Relaxed crystal structures

Mo2Zn2C (P-3m1), relaxed in r2SCAN+rVV10:
{"group": "P-3m1", "cell": {"a": 2.983, "c": 8.678}, "sites": [["C", "1a", 0, 0, 0], ["Mo", "2d", "1/3", "2/3", 0.1383], ["Zn", "2d", "1/3", "2/3", 0.6144]]}

K2Pt2Zn3C6 (P-3m1), relaxed in r2SCAN+rVV10:
{"group": "P-3m1", "cell": {"a": 4.273, "c": 13.706}, "sites": [["Zn", "1a", 0, 0, 0], ["Pt", "2d", "1/3", "2/3", 0.0677], ["Zn", "2d", "1/3", "2/3", 0.8796], ["K", "2d", "1/3", "2/3", 0.3003], ["C", "6h", 0.3333, 0, 0.5]]}

Ba2PtZnC6 (P-6m2), relaxed in r2SCAN+rVV10:
{"group": "P-6m2", "cell": {"a": 4.333, "c": 9.884}, "sites": [["Zn", "1c", "1/3", "2/3", 0], ["Pt", "1e", "2/3", "1/3", 0], ["Ba", "2g", 0, 0, 0.2277], ["C", "6m", 0.3331, 0.0001, 0.5]]}

K2Ba5Pt4Zn4C12 (P-3m1), relaxed in r2SCAN+rVV10:
{"group": "P-3m1", "cell": {"a": 4.336, "c": 32.915}, "sites": [["Ba", "1a", 0, 0, 0], ["Pt", "2d", "1/3", "2/3", 0.0701], ["Zn", "2d", "1/3", "2/3", 0.93], ["Ba", "2c", 0, 0, 0.1406], ["Zn", "2d", "1/3", "2/3", 0.2121], ["Pt", "2d", "1/3", "2/3", 0.7896], ["Ba", "2c", 0, 0, 0.2793], ["C", "12j", 0.3332, 0.0001, 0.361], ["K", "2d", "1/3", "2/3", 0.4416]]}

Na2Ba5Pt4Zn4C12 (P-3m1), no spin, relaxed in r2SCAN+rVV10:
{"group": "P-3m1", "cell": {"a": 4.327, "c": 31.461}, "sites": [["Ba", "1a", 0, 0, 0], ["Pt", "2d", "1/3", "2/3", 0.0734], ["Zn", "2d", "1/3", "2/3", 0.9266], ["Ba", "2c", 0, 0, 0.1474], ["Zn", "2d", "1/3", "2/3", 0.2224], ["Pt", "2d", "1/3", "2/3", 0.7797], ["Ba", "2c", 0, 0, 0.2927], ["C", "12j", 0.3332, 0.0001, 0.3784], ["Na", "2d", "1/3", "2/3", 0.4552]]}

CsBa2LaPt2Zn2C12 (P-3m1), relaxed in r2SCAN+rVV10:
{"group": "P-3m1", "cell": {"a": 4.323, "c": 19.828}, "sites": [["La", "1a", 0, 0, 0], ["Pt", "2d", "1/3", "2/3", 0.0941], ["Zn", "2d", "1/3", "2/3", 0.8946], ["Ba", "2c", 0, 0, 0.2166], ["C", "12j", 0.3331, 0, 0.3519], ["Cs", "1b", 0, 0, 0.5]]}

CsBa2LaPt2Zn2C12 (P-3m1), relaxed in r2SCAN:
{"group": "P-3m1", "cell": {"a": 4.329, "c": 20.033}, "sites": [["La", "1a", 0, 0, 0], ["Pt", "2d", "1/3", "2/3", 0.0942], ["Zn", "2d", "1/3", "2/3", 0.8941], ["Ba", "2c", 0, 0, 0.2171], ["C", "12j", 0.3331, 0, 0.3519], ["Cs", "1b", 0, 0, 0.5]]}

K3Ba5Pt4Zn3C12P (P3m1), relaxed in r2SCAN+rVV10:
{"group": "P3m1", "cell": {"a": 4.322, "c": 36.992}, "sites": [["Ba", "1a", 0, 0, 0], ["Pt", "1b", "1/3", "2/3", 0.0587], ["P", "1c", "2/3", "1/3", 0.0589], ["Ba", "1a", 0, 0, 0.1179], ["Zn", "1b", "1/3", "2/3", 0.1842], ["Pt", "1c", "2/3", "1/3", 0.1873], ["Ba", "1a", 0, 0, 0.2453], ["C", "6e", 0.3333, 0.0001, 0.3187], ["K", "1b", "1/3", "2/3", 0.3908], ["K", "1a", 0, 0, 0.497], ["K", "1c", "2/3", "1/3", 0.6032], ["C", "6e", 0.3332, -0.0001, 0.6753], ["Ba", "1a", 0, 0, 0.7481], ["Zn", "1c", "2/3", "1/3", 0.8081], ["Pt", "1b", "1/3", "2/3", 0.8089], ["Ba", "1a", 0, 0, 0.8718], ["Zn", "1b", "1/3", "2/3", 0.9346], ["Pt", "1c", "2/3", "1/3", 0.9318]]}

K4Ba5Pt4Zn4C12 (P-3m1), no spin, relaxed in r2SCAN+rVV10:
{"group": "P-3m1", "cell": {"a": 4.338, "c": 40.956}, "sites": [["Ba", "1a", 0, 0, 0], ["Pt", "2d", "1/3", "2/3", 0.0563], ["Zn", "2d", "1/3", "2/3", 0.9438], ["Ba", "2c", 0, 0, 0.1129], ["Zn", "2d", "1/3", "2/3", 0.1704], ["Pt", "2d", "1/3", "2/3", 0.8311], ["Ba", "2c", 0, 0, 0.2244], ["C", "12j", 0.3332, 0.0001, 0.29], ["K", "2d", "1/3", "2/3", 0.3552], ["K", "2d", "1/3", "2/3", 0.5489]]}

NaBa2LaPt2Zn2C12 (P-3m1), relaxed in r2SCAN+rVV10:
{"group": "P-3m1", "cell": {"a": 4.329, "c": 18.345}, "sites": [["La", "1a", 0, 0, 0], ["Pt", "2d", "1/3", "2/3", 0.1015], ["Zn", "2d", "1/3", "2/3", 0.8865], ["Ba", "2c", 0, 0, 0.2339], ["C", "12j", 0.3334, 0, 0.3791], ["Na", "1b", 0, 0, 0.5]]}

Cs3Ba5Pt4Zn3C12P (P3m1), no spin, relaxed in r2SCAN+rVV10:
{"group": "P3m1", "cell": {"a": 4.329, "c": 39.373}, "sites": [["Ba", "1a", 0, 0, 0], ["Pt", "1b", "1/3", "2/3", 0.0551], ["P", "1c", "2/3", "1/3", 0.0555], ["Ba", "1a", 0, 0, 0.1109], ["Zn", "1b", "1/3", "2/3", 0.173], ["Pt", "1c", "2/3", "1/3", 0.1758], ["Ba", "1a", 0, 0, 0.2304], ["C", "6e", 0.3333, 0, 0.299], ["Cs", "1b", "1/3", "2/3", 0.3726], ["Cs", "1a", 0, 0, 0.4977], ["Cs", "1c", "2/3", "1/3", 0.6225], ["C", "6e", 0.3332, 0, 0.6963], ["Ba", "1a", 0, 0, 0.7644], ["Zn", "1c", "2/3", "1/3", 0.8209], ["Pt", "1b", "1/3", "2/3", 0.8215], ["Ba", "1a", 0, 0, 0.8802], ["Zn", "1b", "1/3", "2/3", 0.9389], ["Pt", "1c", "2/3", "1/3", 0.9364]]}

CsK2Ba6Pt5Zn4GaC12 (P-6m2), relaxed in r2SCAN+rVV10:
{"group": "P-6m2", "cell": {"a": 4.341, "c": 42.612}, "sites": [["Pt", "1c", "1/3", "2/3", 0], ["Ga", "1e", "2/3", "1/3", 0], ["Ba", "2g", 0, 0, 0.0559], ["Zn", "2h", "1/3", "2/3", 0.1103], ["Pt", "2i", "2/3", "1/3", 0.1103], ["Ba", "2g", 0, 0, 0.1646], ["Pt", "2h", "1/3", "2/3", 0.2185], ["Zn", "2i", "2/3", "1/3", 0.2196], ["Ba", "2g", 0, 0, 0.2716], ["C", "12o", 0.3331, -0.0001, 0.3347], ["K", "2i", "2/3", "1/3", 0.3977], ["Cs", "1b", 0, 0, 0.5]]}

K3Ba2La3Pt4Zn4C12 (P-3m1), relaxed in r2SCAN+rVV10:
{"group": "P-3m1", "cell": {"a": 4.342, "c": 35.057}, "sites": [["La", "1a", 0, 0, 0], ["Pt", "2d", "1/3", "2/3", 0.0571], ["Zn", "2d", "1/3", "2/3", 0.9432], ["La", "2c", 0, 0, 0.1141], ["Zn", "2d", "1/3", "2/3", 0.1727], ["Pt", "2d", "1/3", "2/3", 0.8332], ["Ba", "2c", 0, 0, 0.2358], ["C", "12j", 0.3333, 0, 0.3121], ["K", "2d", "1/3", "2/3", 0.3879], ["K", "1b", 0, 0, 0.5]]}

Rb3Ba2La3Pt4Zn4C12 (P-3m1), relaxed in r2SCAN+rVV10:
{"group": "P-3m1", "cell": {"a": 4.345, "c": 36.134}, "sites": [["La", "1a", 0, 0, 0], ["Pt", "2d", "1/3", "2/3", 0.0553], ["Zn", "2d", "1/3", "2/3", 0.945], ["La", "2c", 0, 0, 0.1105], ["Zn", "2d", "1/3", "2/3", 0.1674], ["Pt", "2d", "1/3", "2/3", 0.8383], ["Ba", "2c", 0, 0, 0.2285], ["C", "12j", 0.3332, 0, 0.3025], ["Rb", "2d", "1/3", "2/3", 0.38], ["Rb", "1b", 0, 0, 0.5]]}

K3Ba2La3Pt4Zn4C12 (P3m1), relaxed in r2SCAN+rVV10:
{"group": "P3m1", "cell": {"a": 4.343, "c": 35.121}, "sites": [["La", "1a", 0, 0, 0], ["Pt", "1b", "1/3", "2/3", 0.0572], ["Zn", "1c", "2/3", "1/3", 0.0567], ["La", "1a", 0, 0, 0.1137], ["Zn", "1b", "1/3", "2/3", 0.1723], ["Pt", "1c", "2/3", "1/3", 0.1667], ["Ba", "1a", 0, 0, 0.2352], ["C", "6e", 0.3333, 0, 0.3112], ["K", "1b", "1/3", "2/3", 0.3845], ["C", "6e", 0.3333, 0, 0.4586], ["K", "1c", "2/3", "1/3", 0.5354], ["K", "1b", "1/3", "2/3", 0.6501], ["Ba", "1a", 0, 0, 0.7678], ["Zn", "1c", "2/3", "1/3", 0.829], ["Pt", "1b", "1/3", "2/3", 0.8315], ["La", "1a", 0, 0, 0.8862], ["Pt", "1c", "2/3", "1/3", 0.943], ["Zn", "1b", "1/3", "2/3", 0.9432]]}
